Relaxed structures: P63/mmc Mg(10-10) on P21212 Pd7Se4(110)

4 cells of Mg(10-10) on 1 of Pd7Se4(110), with [0001] along [001]; the film is strained by +1.5% and −1.0% in the plane and +0.1% along its normal. The learned potential PET-MAD placed the film on the substrate, for up to three pairs of terminations. DFT then relaxed up to 6 Å on each side of the interface, with the rest of the substrate held and the rest of the film rigid, and the same atoms of each slab alone.

The interface (Mg40Pd28Se16), relaxed in r2SCAN+rVV10:
84
Lattice="5.3149 0 0 0 12.4453 0 0 0 38.4" pbc="T T F"
Pd 2.587 9.31 7.495
Se 2.456 5.783 7.741
Se 0.71 2.692 7.769
Pd 4.322 1.007 7.935
Se 2.497 11.803 7.857
Pd 4.289 4.268 8.252
Pd 4.252 7.266 8.252
Pd 4.485 10.695 8.813
Se 0.733 8.797 8.878
Pd 2.527 2.41 9.384
Pd 0.977 0.165 9.594
Pd 0.838 5.843 9.592
Pd 2.568 7.871 10.273
Se 4.388 1.319 10.708
Pd 4.383 3.916 11.065
Se 1.686 3.994 11.066
Pd 0.895 10.131 11.053
Se 3.541 10.144 11.053
Se 4.357 6.463 11.247
Pd 2.657 12.401 11.807
Pd 0.792 1.997 12.332
Pd 0.861 7.551 12.404
Pd 2.711 5.531 12.827
Pd 4.505 9.624 13.335
Se 0.954 11.362 13.264
Se 2.704 1.98 13.845
Pd 4.457 0.341 13.906
Pd 4.473 3.61 13.878
Se 2.565 8.262 13.964
Se 0.947 5.089 14.468
Pd 4.495 6.823 14.506
Pd 2.607 10.887 14.966
Pd 0.888 2.011 15.415
Pd 0.796 8.851 15.568
Pd 2.678 4.028 15.899
Se 4.168 9.925 16.558
Se 3.381 6.336 16.79
Se 1.776 0.102 16.874
Pd 4.411 0.084 16.919
Pd 0.725 6.203 16.917
Se 4.52 2.704 17.02
Pd 2.226 8.296 18.013
Pd 1.329 3.838 18.225
Pd 0.76 10.57 18.158
Mg 4.815 8.048 18.418
Mg 4.046 4.702 18.735
Mg 2.943 1.655 18.791
Mg 3.384 10.921 18.931
Mg 1.451 6.081 19.662
Mg 0.648 12.317 20.03
Mg 1.389 9.225 20.331
Mg 0.67 2.936 20.414
Mg 3.898 6.586 21.563
Mg 3.498 0.334 21.72
Mg 3.413 3.463 21.826
Mg 3.959 9.654 21.892
Mg 0.926 4.86 22.839
Mg 1.164 7.899 22.911
Mg 1.151 11.044 22.904
Mg 0.935 1.68 22.967
Mg 3.707 1.786 24.707
Mg 3.707 4.898 24.707
Mg 3.707 8.009 24.707
Mg 3.707 11.12 24.707
Mg 1.049 0.231 25.615
Mg 1.049 3.342 25.615
Mg 1.049 6.453 25.615
Mg 1.049 9.565 25.615
Mg 3.71 0.231 27.468
Mg 3.71 3.342 27.468
Mg 3.71 6.454 27.468
Mg 3.71 9.565 27.468
Mg 1.053 1.786 28.32
Mg 1.053 4.898 28.32
Mg 1.053 8.009 28.32
Mg 1.053 11.12 28.32
Mg 3.712 1.783 30.253
Mg 3.712 4.895 30.253
Mg 3.712 8.006 30.253
Mg 3.712 11.117 30.253
Mg 1.056 0.229 31.009
Mg 1.056 3.34 31.009
Mg 1.056 6.451 31.009
Mg 1.056 9.563 31.009

The strained slab of P63/mmc Mg(10-10) alone (Mg40), relaxed in r2SCAN+rVV10:
40
Lattice="5.3149 0 0 0 12.4453 0 0 0 25.6" pbc="T T F"
Mg 3.7 1.8 6.954
Mg 3.7 4.912 6.954
Mg 3.7 8.023 6.954
Mg 3.7 11.134 6.954
Mg 1.042 0.244 7.709
Mg 1.042 3.355 7.709
Mg 1.042 6.466 7.709
Mg 1.042 9.578 7.709
Mg 3.696 0.246 9.641
Mg 3.696 3.357 9.641
Mg 3.696 6.469 9.641
Mg 3.696 9.58 9.641
Mg 1.037 1.802 10.494
Mg 1.037 4.913 10.494
Mg 1.037 8.024 10.494
Mg 1.037 11.136 10.494
Mg 3.692 1.8 12.345
Mg 3.692 4.912 12.345
Mg 3.692 8.023 12.345
Mg 3.692 11.134 12.345
Mg 1.034 0.245 13.253
Mg 1.034 3.356 13.253
Mg 1.034 6.467 13.253
Mg 1.034 9.579 13.253
Mg 3.696 0.245 15.106
Mg 3.696 3.356 15.106
Mg 3.696 6.468 15.106
Mg 3.696 9.579 15.106
Mg 1.038 1.8 15.958
Mg 1.038 4.912 15.958
Mg 1.038 8.023 15.958
Mg 1.038 11.134 15.958
Mg 3.698 1.797 17.891
Mg 3.698 4.909 17.891
Mg 3.698 8.02 17.891
Mg 3.698 11.131 17.891
Mg 1.041 0.243 18.646
Mg 1.041 3.354 18.646
Mg 1.041 6.465 18.646
Mg 1.041 9.577 18.646

The interface (Mg40Pd28Se16), relaxed in r2SCAN+rVV10:
84
Lattice="5.3149 0 0 0 12.4453 0 0 0 38.4" pbc="T T F"
Pd 1.178 9.788 7.465
Pd 2.678 11.949 7.937
Se 4.433 5.32 8.038
Se 3.655 1.727 8.305
Pd 4.364 7.764 8.447
Pd 1.064 1.611 8.535
Se 1.894 7.728 8.454
Se 4.386 10.35 8.465
Pd 2.757 3.932 9.185
Pd 0.819 5.816 9.681
Pd 0.759 11.494 9.813
Pd 2.699 9.447 10.134
Pd 4.478 1.206 10.623
Se 1.008 2.882 10.665
Se 2.651 12.11 11.241
Pd 4.469 4.262 11.295
Se 2.679 5.883 11.276
Pd 4.482 7.505 11.286
Se 0.983 8.985 11.845
Pd 4.493 10.649 11.894
Pd 2.662 2.355 12.377
Pd 0.861 0.296 12.744
Pd 0.792 5.85 12.817
Pd 2.642 7.912 13.261
Se 4.388 1.407 13.948
Pd 0.892 10.188 14.116
Se 1.71 3.864 14.231
Pd 4.391 3.909 14.197
Se 3.524 10.181 14.15
Se 4.333 6.505 14.325
Pd 2.574 0.033 14.826
Pd 0.868 7.645 15.358
Pd 0.772 1.976 15.714
Pd 2.657 5.557 15.857
Se 0.896 11.435 16.335
Pd 4.51 9.669 16.484
Se 2.769 8.024 16.84
Pd 4.247 0.325 16.968
Pd 4.351 3.703 17.181
Pd 4.731 6.673 17.46
Se 2.532 2.013 17.551
Se 1.151 4.947 17.78
Pd 2.607 10.9 18.197
Pd 1.011 8.732 18.451
Mg 5.086 1.902 18.859
Mg 5.117 11.182 18.932
Mg 3.902 8.453 19.241
Mg 4.267 5.115 19.41
Mg 2.421 0.4 19.896
Mg 1.97 3.495 20.036
Mg 1.492 6.727 20.011
Mg 1.869 9.96 20.548
Mg 4.923 0.394 21.78
Mg 4.674 3.469 21.888
Mg 4.479 6.685 22.02
Mg 4.594 9.783 22.076
Mg 2.106 1.979 22.845
Mg 1.935 5.089 22.807
Mg 1.942 8.202 22.969
Mg 2.067 11.388 23.048
Mg 4.673 1.988 24.772
Mg 4.673 5.099 24.772
Mg 4.673 8.21 24.772
Mg 4.673 11.322 24.772
Mg 2.015 0.432 25.68
Mg 2.015 3.543 25.68
Mg 2.015 6.655 25.68
Mg 2.015 9.766 25.68
Mg 4.676 0.432 27.532
Mg 4.676 3.543 27.532
Mg 4.676 6.655 27.532
Mg 4.676 9.766 27.532
Mg 2.019 1.988 28.385
Mg 2.019 5.099 28.385
Mg 2.019 8.21 28.385
Mg 2.019 11.321 28.385
Mg 4.678 1.984 30.318
Mg 4.678 5.096 30.318
Mg 4.678 8.207 30.318
Mg 4.678 11.319 30.318
Mg 2.022 0.43 31.073
Mg 2.022 3.541 31.073
Mg 2.022 6.652 31.073
Mg 2.022 9.764 31.073
